Relaxed surfaces of RuZnNi6 (Fm-3m)

Miller indices refer to the conventional cell with roughly a = 7.1 Å. A slab's termination, or an adsorbate's site, needn't be the most stable one. Unless it was free, the lattice is the bulk crystal's, which may come from another functional.

A (111) slab (18 Ni, 3 Ru and 3 Zn atoms, net moment 16.5 μB), relaxed in r2SCAN with the first 8 atoms held:
24
Lattice="5.0382 0 0 -2.5191 4.3632 0 0 0 24.7041" pbc="T T F"
Ni 0 1.454 11.324
Zn 2.519 1.454 11.324
Ni -1.26 3.636 11.324
Ni 1.26 3.636 11.324
Ni 1.26 0.727 13.38
Ni 3.779 0.727 13.38
Ru 0 2.909 13.38
Ni 2.519 2.909 13.38
Zn 0 2.909 7.11
Ni 1.276 0.737 7.277
Ni 3.762 0.737 7.277
Ni 2.519 2.889 7.277
Ru 0 0 9.253
Ni -1.248 2.188 9.271
Ni 1.248 2.188 9.271
Ni 0 4.35 9.271
Zn 0 0 15.418
Ni 2.519 0.002 15.443
Ni 1.261 2.181 15.443
Ni 3.777 2.181 15.443
Ni 0 1.453 17.443
Ni -1.261 3.637 17.443
Ni 1.261 3.637 17.443
Ru 2.519 1.454 17.498

A (110) slab (30 Ni, 5 Ru and 5 Zn atoms, net moment 28.4 μB), relaxed in r2SCAN:
40
Lattice="5.0382 0 0 0 7.125 0 0 0 27.0154" pbc="T T F"
Ni 1.262 1.783 7.404
Ni 3.777 1.783 7.404
Zn 0 3.718 8.342
Ni 2.519 3.53 8.53
Ru 0 7.093 8.478
Ni 2.519 7.102 8.502
Ni 1.237 1.781 9.743
Ni 3.802 1.781 9.743
Ni 1.263 5.334 9.715
Ni 3.775 5.334 9.715
Ni 0 3.562 10.975
Ru 2.519 3.566 10.997
Ni 0 7.109 10.982
Zn 2.519 7.114 10.998
Ni 1.261 1.778 12.246
Ni 3.777 1.778 12.246
Ni 1.255 5.338 12.254
Ni 3.783 5.338 12.254
Ru 0 0.005 13.508
Ni 2.519 0.005 13.508
Zn 0 3.552 13.508
Ni 2.519 3.55 13.508
Ni 1.261 1.778 14.769
Ni 3.777 1.778 14.769
Ni 1.255 5.338 14.762
Ni 3.783 5.338 14.762
Ni 0 3.562 16.04
Ru 2.519 3.566 16.018
Ni 0 7.109 16.034
Zn 2.519 7.114 16.017
Ni 1.237 1.781 17.273
Ni 3.802 1.781 17.273
Ni 1.263 5.334 17.3
Ni 3.775 5.334 17.3
Ni 2.519 3.53 18.485
Ru 0 7.093 18.537
Ni 2.519 7.102 18.513
Zn 0 3.718 18.674
Ni 1.262 1.783 19.611
Ni 3.777 1.783 19.611

A (331) slab (42 Ni, 7 Ru and 7 Zn atoms, net moment 39.6 μB), relaxed in r2SCAN with the first 24 atoms held:
56
Lattice="5.0382 0 0 2.5191 10.9804 0 0 0 25.0449" pbc="T T F"
Ni 1.26 2.601 10.479
Ni 3.779 2.601 10.479
Ni 2.519 8.091 10.479
Ru 5.038 8.091 10.479
Ni 2.519 4.623 11.296
Zn 5.038 4.623 11.296
Ni 3.779 10.114 11.296
Ni 6.298 10.114 11.296
Ni 2.519 1.156 12.114
Ru 5.038 1.156 12.114
Ni 3.779 6.646 12.114
Ni 6.298 6.646 12.114
Ni 1.26 3.179 12.931
Ni 3.779 3.179 12.931
Zn 2.519 8.669 12.931
Ni 5.038 8.669 12.931
Ru 2.519 5.201 13.748
Ni 5.038 5.201 13.748
Ni 3.779 10.691 13.748
Ni 6.298 10.691 13.748
Zn 2.519 1.734 14.566
Ni 5.038 1.734 14.566
Ni 3.779 7.224 14.566
Ni 6.298 7.224 14.566
Ru 2.519 10.962 7.25
Ni 2.519 0.024 7.371
Ni 3.788 5.539 7.371
Ni 6.288 5.539 7.371
Zn 2.519 7.61 7.886
Ni 1.255 1.988 8.059
Ni 3.783 1.988 8.059
Ni 5.038 7.494 8.091
Ru 2.519 4.015 8.791
Ni 5.038 3.993 8.799
Ni 3.781 9.521 8.826
Ni 6.296 9.521 8.826
Ni 5.038 0.568 9.646
Zn 2.519 0.576 9.72
Ni 3.762 6.071 9.676
Ni 6.314 6.071 9.676
Ni 1.244 3.768 15.373
Ni 3.794 3.768 15.373
Ru 5.038 9.239 15.395
Ni 2.519 9.263 15.363
Ni 1.255 0.309 16.208
Ni 3.783 0.309 16.208
Ni 2.519 5.804 16.209
Zn 5.038 5.854 16.28
Ni 2.519 2.311 16.996
Ru 5.038 2.314 17.012
Ni 3.736 7.838 16.978
Ni 6.34 7.838 16.978
Ni 1.281 4.297 17.69
Ni 3.757 4.297 17.69
Ni 5.038 9.819 17.725
Zn 2.519 9.862 17.806

A (100) slab (18 Ni, 3 Ru and 3 Zn atoms, net moment 16.7 μB), relaxed in r2SCAN with the first 8 atoms held:
24
Lattice="5.0382 0 0 0 5.0382 0 0 0 23.3263" pbc="T T F"
Ni 1.26 1.26 10.773
Ni 3.779 1.26 10.773
Ni 1.26 3.779 10.773
Ni 3.779 3.779 10.773
Ru 0 0 12.554
Ni 2.519 0 12.554
Ni 0 2.519 12.554
Zn 2.519 2.519 12.554
Ni 1.235 1.235 7.285
Ni 3.803 1.235 7.285
Ni 1.235 3.803 7.285
Ni 3.803 3.803 7.285
Ru 2.519 2.519 8.922
Zn 0 0 9.031
Ni 2.519 0 8.993
Ni 0 2.519 8.993
Ni 1.257 1.257 14.344
Ni 3.781 1.257 14.344
Ni 1.257 3.781 14.344
Ni 3.781 3.781 14.344
Ni 2.519 0 15.984
Ni 0 2.519 15.984
Ru 2.519 2.519 16.143
Zn 0 0 16.198
